Relaxed point defects in LaGaO3 (R-3c)

Each is one defect in a periodic cell, named by the atoms that it adds and removes. Nearby atoms may have rearranged, and its site needn't be the most stable one. Unless it was free, the lattice is the bulk crystal's, which may come from another functional.

One Ga vacancy (Ga15La16O48, net moment 1 μB), relaxed in r2SCAN:
79
Lattice="-5.5308 3.1932 8.9004 -5.5308 -3.1932 -8.9004 0 0 26.7011" pbc="T T T"
O -4.329 -2.05 -3.271
La -2.984 -1.639 -1.199
O -5.623 -1.742 -0.851
La -8.288 -1.435 -0.944
La -5.506 -3.166 1.182
O -7 -0.446 1.169
O -4.182 -0.776 1.314
Ga -8.225 -1.626 2.296
La -10.984 -0.011 3.13
O -6.648 -2.089 3.301
La -5.461 0.089 3.335
O -2.796 -0.161 3.503
O -8.556 -0.043 3.511
O -5.124 -1.549 5.475
O -4.429 1.204 5.61
La -2.673 -1.484 5.669
O -7.1 0.63 5.787
O -1.661 0.838 5.878
Ga -5.507 -0.104 6.592
Ga -0.059 0.01 6.679
O -9.507 -0.772 7.596
O -4.025 -0.319 7.83
O -6.664 -1.01 7.861
O -6.124 1.971 8.387
Ga -8.272 -1.56 8.941
Ga -2.774 -1.557 8.904
O -6.722 2.502 9.457
O -8.158 0.213 9.792
La -5.484 0.029 9.993
O -2.368 -0.006 10.018
O -4.3 -2.038 10.078
O -4.145 2.108 10.155
Ga -8.379 1.466 11.247
O -6.654 0.932 11.918
O -9.526 0.369 12.222
O -3.913 0.466 12.34
O -5.626 -1.765 12.524
Ga -5.546 0.044 13.364
Ga -0.02 -0.006 13.371
O -5.455 1.845 14.18
O -7.211 -0.412 14.291
La -2.901 1.619 14.434
O -1.577 -0.389 14.526
La -5.538 -3.001 14.746
O -4.399 -0.716 14.754
Ga -8.364 -1.495 15.535
Ga -2.767 -1.549 15.568
O -6.875 -1.871 16.605
La -0.096 -0.052 16.678
O -8.768 0.124 16.667
O -6.757 2.046 16.658
La -5.441 -0.073 16.899
O -2.835 -0.113 16.959
La -8.272 -1.602 18.74
La -2.857 -1.612 18.95
O -7.133 0.506 18.939
O -5.247 -1.495 18.984
O -4.314 1.15 18.961
O -1.546 0.795 19.148
Ga -11.051 -0.001 20.056
Ga -5.546 0.015 20.085
O -9.45 -0.834 20.876
O -3.95 -0.542 21.148
La -8.362 1.513 21.063
O -6.7 -1.118 21.23
La -2.683 1.515 21.208
O -5.924 1.558 21.203
Ga -8.303 -1.565 22.272
Ga -2.735 -1.569 22.295
O -8.187 0.22 23.105
La -5.631 -0.014 23.303
O -2.44 0.068 23.334
O -4.427 2.097 23.427
O -6.718 0.834 25.382
O -9.469 0.577 25.523
O -3.975 0.537 25.62
Ga -5.515 0.042 26.714
O -5.337 1.778 27.601
O -6.765 2.058 29.991
